Relaxed crystal structures

Ba2Ge5Si3O18 (P-6), relaxed in r2SCAN+rVV10:
{"group": "P-6", "cell": {"a": 6.67, "c": 9.745}, "sites": [["Ba", "2g", 0, 0, 0.2532], ["Ge", "2h", "1/3", "2/3", 0.258], ["Ge", "3j", 0.4494, 0.0245, 0], ["Si", "3k", 0.4562, 0.4148, 0.5], ["O", "3j", 0.3829, 0.2515, 0], ["O", "3k", 0.4094, 0.1468, 0.5], ["O", "6l", 0.0989, 0.668, 0.3626], ["O", "6l", 0.115, 0.4231, 0.149]]}

Ga2SiF6 (P-3m1), relaxed in r2SCAN+rVV10:
{"group": "P-3m1", "cell": {"a": 5.462, "c": 4.635}, "sites": [["Ga", "2d", "1/3", "2/3", 0.2973], ["Si", "1a", 0, 0, 0], ["F", "6i", 0.1477, 0.8523, 0.792]]}

In2SiF6 (P-3m1), relaxed in r2SCAN+rVV10:
{"group": "P-3m1", "cell": {"a": 5.662, "c": 4.815}, "sites": [["In", "2d", "1/3", "2/3", 0.3037], ["Si", "1a", 0, 0, 0], ["F", "6i", 0.1424, 0.8576, 0.7994]]}

Tl2SiF6 (P-3m1), relaxed in r2SCAN+rVV10:
{"group": "P-3m1", "cell": {"a": 5.702, "c": 4.716}, "sites": [["Tl", "2d", "1/3", "2/3", 0.3042], ["Si", "1a", 0, 0, 0], ["F", "6i", 0.1416, 0.8584, 0.7953]]}

TlInSiF6 (P3m1), relaxed in r2SCAN+rVV10:
{"group": "P3m1", "cell": {"a": 5.684, "c": 4.778}, "sites": [["In", "1b", "1/3", "2/3", 0.304], ["Tl", "1c", "2/3", "1/3", 0.7064], ["Si", "1a", 0, 0, 0.0272], ["F", "3d", 0.1421, 0.8579, 0.8264], ["F", "3d", 0.8581, 0.1419, 0.2303]]}

Tl6ZrSi2F18 (P-31m), relaxed in r2SCAN:
{"group": "P-31m", "cell": {"a": 10.168, "c": 4.8}, "sites": [["Tl", "6k", 0.3436, 0, 0.3037], ["Zr", "1a", 0, 0, 0], ["Si", "2c", "1/3", "2/3", 0], ["F", "6k", 0.1656, 0, 0.7691], ["F", "12l", 0.471, 0.6668, 0.7984]]}

SiB3N3H4 (Cm), relaxed in r2SCAN+rVV10:
{"group": "Cm", "cell": {"a": 4.332, "b": 7.507, "c": 7.677, "beta": 104.8}, "sites": [["N", "2a", 0, 0, 0], ["N", "4b", -0.0005, 0.3333, -0.0011], ["B", "2a", 0.666, 0, -0.0009], ["B", "4b", 0.6663, 0.3332, -0.0008], ["Si", "2a", 0.1439, 0, 0.462], ["H", "2a", 0.1305, 0, 0.6531], ["H", "2a", 0.4825, 0, 0.4538], ["H", "4b", 0.9828, 0.1612, 0.3713]]}

SiB3N3H4 (C2), relaxed in r2SCAN+rVV10:
{"group": "C2", "cell": {"a": 7.503, "b": 4.33, "c": 7.905, "beta": 108.63}, "sites": [["Si", "2a", 0, 0, 0], ["B", "2b", 0, 0.9961, 0.5], ["B", "4c", 0.1667, 0.496, 0.5001], ["N", "2b", 0, 0.3294, 0.5], ["N", "4c", 0.1663, 0.8293, 0.4991], ["H", "4c", 0.0547, 0.1992, 0.1606], ["H", "4c", 0.1601, 0.7996, 0.9993]]}

SiB3N3H4 (C2), relaxed in r2SCAN+rVV10:
{"group": "C2", "cell": {"a": 15.002, "b": 4.327, "c": 7.499, "beta": 100.19}, "sites": [["Si", "2a", 0, 0, 0], ["Si", "2b", 0, 0.4989, 0.5], ["B", "4c", 0.2486, 0.0928, 0.2495], ["B", "4c", 0.2493, 0.5929, 0.083], ["B", "4c", 0.2493, 0.5928, 0.4165], ["N", "4c", 0.2482, 0.4262, 0.2493], ["N", "4c", 0.2481, 0.9261, 0.416], ["N", "4c", 0.2498, 0.4263, 0.9166], ["H", "4c", 0.0532, 0.3006, 0.3959], ["H", "4c", 0.0532, 0.8016, 0.1417], ["H", "4c", 0.0627, 0.1985, 0.9182], ["H", "4c", 0.0628, 0.6973, 0.6261]]}

SiB3N3H4 (P21/c), relaxed in r2SCAN+rVV10:
{"group": "P2_1/c", "cell": {"a": 14.377, "b": 7.501, "c": 4.33, "beta": 91.84}, "sites": [["B", "4e", 0.1143, 0, 0.8456], ["B", "4e", 0.1145, 0.3334, 0.8454], ["B", "4e", 0.1141, 0.6666, 0.8455], ["N", "4e", 0.1136, 0, 0.1788], ["N", "4e", 0.115, 0.3333, 0.1788], ["N", "4e", 0.1145, 0.6667, 0.179], ["Si", "4e", 0.3707, 0.0093, 0.24], ["H", "4e", 0.3102, 0.1188, 0.0306], ["H", "4e", 0.3122, 0.9117, 0.46], ["H", "4e", 0.4238, 0.8801, 0.0553], ["H", "4e", 0.4368, 0.1268, 0.4137]]}

SiB3N3H4 (Pmn21), relaxed in r2SCAN+rVV10:
{"group": "Pmn2_1", "cell": {"a": 7.491, "b": 7.57, "c": 4.332}, "sites": [["N", "2a", 0, -0.0014, 0], ["N", "4b", 0.3334, 0.0005, 0], ["B", "2a", 0, -0.0013, 0.6669], ["B", "4b", 0.3333, 0.0007, 0.6667], ["Si", "2a", 0, 0.4601, 0.3328], ["H", "2a", 0, 0.6521, 0.2651], ["H", "2a", 0, 0.4311, 0.6714], ["H", "4b", 0.1623, 0.378, 0.1983]]}
